Relaxed structures from a DFT study of the reaction SiH2Cl* → SiH2* + Cl* (decomposition of an adsorbed fragment; the group's Cl moves to a surface Si atom that is three or more bonds from its site, and its Si atom bonds to a surface Si atom that is two bonds from its site) at the two atoms of one dimer (Si-SiH2Cl and Si-Cl) on otherwise clean Si(001)-2×1, strained by −3.0% in its plane

They can include metastable forms and reference structures, such as a clean host or a free molecule. Learned potentials proposed many of the starting structures, and made any amorphous part.

A slab (Cl2H34Si113), relaxed in r2SCAN+rVV10 with the first 64 atoms held:
149
Lattice="14.9135 0 0 0 14.9135 0 0 0 25" pbc="T T F"
H 1.864 0.753 6
H 5.593 0.753 6
H 9.321 0.753 6
H 13.049 0.753 6
H 1.864 2.975 6
H 5.593 2.975 6
H 9.321 2.975 6
H 13.049 2.975 6
H 1.864 4.482 6
H 5.593 4.482 6
H 9.321 4.482 6
H 13.049 4.482 6
H 1.864 6.704 6
H 5.593 6.704 6
H 9.321 6.704 6
H 13.049 6.704 6
H 1.864 8.21 6
H 5.593 8.21 6
H 9.321 8.21 6
H 13.049 8.21 6
H 1.864 10.432 6
H 5.593 10.432 6
H 9.321 10.432 6
H 13.049 10.432 6
H 1.864 11.938 6
H 5.593 11.938 6
H 9.321 11.938 6
H 13.049 11.938 6
H 1.864 14.16 6
H 5.593 14.16 6
H 9.321 14.16 6
H 13.049 14.16 6
Si 1.864 1.864 6.993
Si 5.593 1.864 6.993
Si 9.321 1.864 6.993
Si 13.049 1.864 6.993
Si 1.864 5.593 6.993
Si 5.593 5.593 6.993
Si 9.321 5.593 6.993
Si 13.049 5.593 6.993
Si 1.864 9.321 6.993
Si 5.593 9.321 6.993
Si 9.321 9.321 6.993
Si 13.049 9.321 6.993
Si 1.864 13.049 6.993
Si 5.593 13.049 6.993
Si 9.321 13.049 6.993
Si 13.049 13.049 6.993
Si 0 1.864 8.38
Si 3.728 1.864 8.38
Si 7.457 1.864 8.38
Si 11.185 1.864 8.38
Si 0 5.593 8.38
Si 3.728 5.593 8.38
Si 7.457 5.593 8.38
Si 11.185 5.593 8.38
Si 0 9.321 8.38
Si 3.728 9.321 8.38
Si 7.457 9.321 8.38
Si 11.185 9.321 8.38
Si 0 13.049 8.38
Si 3.728 13.049 8.38
Si 7.457 13.049 8.38
Si 11.185 13.049 8.38
Si 11.233 7.444 9.744
Si 3.769 0.001 9.777
Si 14.864 0.003 9.764
Si 3.777 3.732 9.773
Si 7.421 3.732 9.775
Si 11.199 3.731 9.797
Si 14.87 3.729 9.776
Si 3.753 7.448 9.762
Si 7.399 7.451 9.76
Si 14.879 7.454 9.754
Si 3.765 11.192 9.751
Si 7.418 11.191 9.751
Si 11.255 11.199 9.75
Si 14.893 11.192 9.761
Si 7.437 14.9 9.804
Si 11.199 14.905 9.79
Si 9.323 7.354 11.01
Si 9.342 11.204 11.011
Si 1.852 0.009 11.061
Si 1.87 3.73 11.065
Si 9.292 3.726 11.125
Si 1.854 7.455 11.068
Si 1.878 11.186 11.065
Si 13.039 0.031 11.242
Si 5.567 7.423 11.236
Si 13.055 7.441 11.211
Si 5.587 11.205 11.208
Si 13.075 11.216 11.234
Si 9.327 14.872 11.166
Si 5.594 0.018 11.269
Si 5.602 3.743 11.257
Si 13.044 3.736 11.262
Si 9.379 9.278 12.216
Si 1.853 1.868 12.434
Si 1.851 5.593 12.434
Si 1.883 9.322 12.428
Si 1.852 13.055 12.418
Si 9.3 1.852 12.493
Si 9.252 5.601 12.508
Si 9.295 12.937 12.548
Si 5.543 9.325 12.585
Si 13.133 9.323 12.597
Si 5.598 1.886 12.7
Si 13.019 1.877 12.704
Si 5.614 5.594 12.722
Si 13.035 5.612 12.683
Si 5.561 13.047 12.674
Si 13.059 13.081 12.672
Si 7.598 9.316 13.637
Si 11.133 9.309 13.756
Si 0.073 1.759 13.979
Si 11.057 1.887 14.001
Si 3.633 2.004 13.983
Si 7.519 2.059 14.047
Si 3.634 5.472 13.973
Si 11.068 5.622 13.966
Si 0.073 5.725 13.983
Si 0.109 9.205 13.976
Si 3.659 9.444 13.981
Si 3.615 12.94 13.973
Si 0.089 13.192 13.982
Si 7.53 5.551 14.106
Si 7.458 12.982 14.06
Si 11.16 13.262 14.059
Si 2.735 0.02 14.722
Si 0.969 3.742 14.731
Si 2.745 7.459 14.714
Si 0.983 11.2 14.714
Si 10.346 11.243 14.688
Si 8.406 0.066 14.771
Si 10.456 7.558 15.128
Si 10.407 3.772 15.229
Si 8.073 7.626 15.163
Si 8.059 11 15.194
Si 0.534 0.02 15.521
Si 10.622 0.104 15.487
Si 3.174 3.742 15.523
Si 0.544 7.466 15.521
Si 3.186 11.193 15.51
Si 8.003 3.777 15.594
Si 7.391 9.286 16.737
H 5.901 9.363 16.742
Cl 11.444 3.756 17.045
Cl 11.282 7.736 17.027
H 7.883 9.313 18.14

A slab (Cl2H34Si113), relaxed in r2SCAN+rVV10 with the first 64 atoms held:
149
Lattice="14.9135 0 0 0 14.9135 0 0 0 25" pbc="T T F"
H 1.864 0.753 6
H 5.593 0.753 6
H 9.321 0.753 6
H 13.049 0.753 6
H 1.864 2.975 6
H 5.593 2.975 6
H 9.321 2.975 6
H 13.049 2.975 6
H 1.864 4.482 6
H 5.593 4.482 6
H 9.321 4.482 6
H 13.049 4.482 6
H 1.864 6.704 6
H 5.593 6.704 6
H 9.321 6.704 6
H 13.049 6.704 6
H 1.864 8.21 6
H 5.593 8.21 6
H 9.321 8.21 6
H 13.049 8.21 6
H 1.864 10.432 6
H 5.593 10.432 6
H 9.321 10.432 6
H 13.049 10.432 6
H 1.864 11.938 6
H 5.593 11.938 6
H 9.321 11.938 6
H 13.049 11.938 6
H 1.864 14.16 6
H 5.593 14.16 6
H 9.321 14.16 6
H 13.049 14.16 6
Si 1.864 1.864 6.993
Si 5.593 1.864 6.993
Si 9.321 1.864 6.993
Si 13.049 1.864 6.993
Si 1.864 5.593 6.993
Si 5.593 5.593 6.993
Si 9.321 5.593 6.993
Si 13.049 5.593 6.993
Si 1.864 9.321 6.993
Si 5.593 9.321 6.993
Si 9.321 9.321 6.993
Si 13.049 9.321 6.993
Si 1.864 13.049 6.993
Si 5.593 13.049 6.993
Si 9.321 13.049 6.993
Si 13.049 13.049 6.993
Si 0 1.864 8.38
Si 3.728 1.864 8.38
Si 7.457 1.864 8.38
Si 11.185 1.864 8.38
Si 0 5.593 8.38
Si 3.728 5.593 8.38
Si 7.457 5.593 8.38
Si 11.185 5.593 8.38
Si 0 9.321 8.38
Si 3.728 9.321 8.38
Si 7.457 9.321 8.38
Si 11.185 9.321 8.38
Si 0 13.049 8.38
Si 3.728 13.049 8.38
Si 7.457 13.049 8.38
Si 11.185 13.049 8.38
Si 11.257 3.715 9.748
Si 11.229 7.469 9.748
Si 3.763 0.001 9.773
Si 7.416 0.008 9.793
Si 11.181 0.009 9.789
Si 3.776 3.72 9.754
Si 7.425 3.724 9.754
Si 14.904 3.724 9.757
Si 3.745 7.464 9.756
Si 7.4 7.459 9.76
Si 14.869 7.461 9.761
Si 3.79 11.183 9.776
Si 7.443 11.186 9.783
Si 11.218 11.179 9.793
Si 14.881 11.185 9.776
Si 14.856 14.909 9.766
Si 9.35 3.697 11.017
Si 9.324 7.541 11.023
Si 1.887 3.728 11.065
Si 1.85 7.462 11.066
Si 1.881 11.186 11.065
Si 9.324 11.186 11.13
Si 1.847 14.906 11.059
Si 9.298 0.024 11.153
Si 5.597 3.7 11.219
Si 13.083 3.712 11.22
Si 5.559 7.486 11.221
Si 13.043 7.481 11.226
Si 13.021 14.881 11.237
Si 5.62 11.185 11.261
Si 13.059 11.174 11.263
Si 5.578 14.904 11.268
Si 9.394 5.615 12.241
Si 1.854 1.858 12.418
Si 1.888 5.594 12.425
Si 1.851 9.323 12.435
Si 1.862 13.049 12.432
Si 9.234 1.945 12.523
Si 9.293 9.307 12.505
Si 9.305 13.056 12.506
Si 13.084 1.843 12.641
Si 5.546 5.592 12.58
Si 13.132 5.59 12.604
Si 5.582 1.864 12.695
Si 5.593 9.317 12.699
Si 13.016 9.311 12.704
Si 5.607 13.042 12.709
Si 13.021 13.038 12.701
Si 7.597 5.598 13.642
Si 11.15 5.63 13.805
Si 0.091 1.721 13.984
Si 11.152 1.768 13.971
Si 3.62 1.973 13.97
Si 3.663 5.476 13.978
Si 0.114 5.708 13.972
Si 0.071 9.189 13.982
Si 3.632 9.448 13.979
Si 11.057 9.387 14.014
Si 3.639 12.923 13.986
Si 7.55 13.075 14.029
Si 0.078 13.152 13.972
Si 7.476 1.818 14.098
Si 7.518 9.285 14.051
Si 11.096 12.852 14.054
Si 0.988 3.713 14.711
Si 10.255 3.724 14.696
Si 2.747 7.459 14.714
Si 0.979 11.17 14.724
Si 2.728 14.901 14.726
Si 10.084 14.793 14.764
Si 10.484 7.414 15.135
Si 7.963 3.88 15.187
Si 8.101 7.276 15.176
Si 8.214 11.176 15.244
Si 3.191 3.723 15.504
Si 0.545 7.447 15.518
Si 3.179 11.182 15.524
Si 0.523 14.89 15.521
Si 7.895 14.894 15.516
Si 10.622 11.119 15.556
H 5.868 5.605 16.723
Si 7.359 5.625 16.727
Cl 11.285 7.231 17.047
Cl 7.252 11.173 17.099
H 7.842 5.594 18.134

A slab (Cl2H34Si113), relaxed in r2SCAN+rVV10 with the first 64 atoms held:
149
Lattice="14.9135 0 0 0 14.9135 0 0 0 25" pbc="T T F"
H 1.864 0.753 6
H 5.593 0.753 6
H 9.321 0.753 6
H 13.049 0.753 6
H 1.864 2.975 6
H 5.593 2.975 6
H 9.321 2.975 6
H 13.049 2.975 6
H 1.864 4.482 6
H 5.593 4.482 6
H 9.321 4.482 6
H 13.049 4.482 6
H 1.864 6.704 6
H 5.593 6.704 6
H 9.321 6.704 6
H 13.049 6.704 6
H 1.864 8.21 6
H 5.593 8.21 6
H 9.321 8.21 6
H 13.049 8.21 6
H 1.864 10.432 6
H 5.593 10.432 6
H 9.321 10.432 6
H 13.049 10.432 6
H 1.864 11.938 6
H 5.593 11.938 6
H 9.321 11.938 6
H 13.049 11.938 6
H 1.864 14.16 6
H 5.593 14.16 6
H 9.321 14.16 6
H 13.049 14.16 6
Si 1.864 1.864 6.993
Si 5.593 1.864 6.993
Si 9.321 1.864 6.993
Si 13.049 1.864 6.993
Si 1.864 5.593 6.993
Si 5.593 5.593 6.993
Si 9.321 5.593 6.993
Si 13.049 5.593 6.993
Si 1.864 9.321 6.993
Si 5.593 9.321 6.993
Si 9.321 9.321 6.993
Si 13.049 9.321 6.993
Si 1.864 13.049 6.993
Si 5.593 13.049 6.993
Si 9.321 13.049 6.993
Si 13.049 13.049 6.993
Si 0 1.864 8.38
Si 3.728 1.864 8.38
Si 7.457 1.864 8.38
Si 11.185 1.864 8.38
Si 0 5.593 8.38
Si 3.728 5.593 8.38
Si 7.457 5.593 8.38
Si 11.185 5.593 8.38
Si 0 9.321 8.38
Si 3.728 9.321 8.38
Si 7.457 9.321 8.38
Si 11.185 9.321 8.38
Si 0 13.049 8.38
Si 3.728 13.049 8.38
Si 7.457 13.049 8.38
Si 11.185 13.049 8.38
Si 11.238 7.441 9.749
Si 7.401 0 9.789
Si 11.164 0.001 9.8
Si 3.777 3.729 9.768
Si 7.421 3.731 9.764
Si 11.215 3.734 9.784
Si 14.879 3.729 9.761
Si 3.744 7.453 9.753
Si 7.412 7.452 9.766
Si 14.869 7.457 9.762
Si 3.791 11.192 9.761
Si 7.451 11.193 9.769
Si 11.273 11.198 9.756
Si 14.906 11.186 9.768
Si 3.748 14.907 9.771
Si 14.846 14.907 9.764
Si 9.338 7.45 11.03
Si 9.378 11.252 11.039
Si 1.869 3.728 11.058
Si 9.302 3.772 11.094
Si 1.851 7.464 11.067
Si 1.899 11.184 11.068
Si 1.835 14.908 11.06
Si 5.609 3.723 11.245
Si 13.062 3.729 11.241
Si 5.561 7.457 11.212
Si 13.048 7.463 11.233
Si 5.616 11.203 11.228
Si 13.095 11.181 11.246
Si 9.262 14.898 11.165
Si 13.014 14.881 11.237
Si 5.564 14.874 11.261
Si 9.47 9.343 12.284
Si 1.848 1.863 12.417
Si 1.849 5.592 12.418
Si 1.899 9.323 12.441
Si 1.859 13.05 12.43
Si 9.283 1.93 12.478
Si 9.292 5.632 12.476
Si 13.083 1.841 12.637
Si 5.595 9.324 12.612
Si 9.281 13.024 12.552
Si 5.545 1.843 12.656
Si 5.551 5.606 12.653
Si 13.068 5.6 12.66
Si 13.074 9.317 12.67
Si 5.619 13.02 12.731
Si 13.027 13.031 12.695
Si 7.663 9.332 13.653
Si 11.137 1.827 13.92
Si 11.11 5.606 13.945
Si 11.11 9.417 13.925
Si 0.086 1.733 13.982
Si 7.449 1.675 14.007
Si 3.611 1.976 13.972
Si 3.617 5.473 13.964
Si 0.089 5.717 13.983
Si 7.462 5.726 14.004
Si 0.107 9.198 13.972
Si 3.688 9.443 13.988
Si 3.638 12.924 13.981
Si 0.08 13.157 13.975
Si 11.11 12.827 14.055
Si 7.538 12.956 14.123
Si 0.979 3.725 14.716
Si 2.753 7.47 14.714
Si 0.995 11.18 14.724
Si 10.19 14.799 14.743
Si 2.724 14.9 14.723
Si 8.196 3.684 14.767
Si 10.519 7.521 15.136
Si 10.539 3.695 15.153
Si 8.133 7.653 15.205
Si 8.238 10.963 15.222
Si 3.185 3.727 15.509
Si 0.553 7.463 15.519
Si 10.655 11.069 15.543
Si 3.198 11.184 15.518
Si 7.985 14.839 15.486
Si 0.522 14.9 15.518
H 5.803 9.3 16.527
Si 7.287 9.328 16.694
Cl 11.326 7.538 17.049
Cl 11.087 3.678 17.144
H 7.598 9.261 18.149
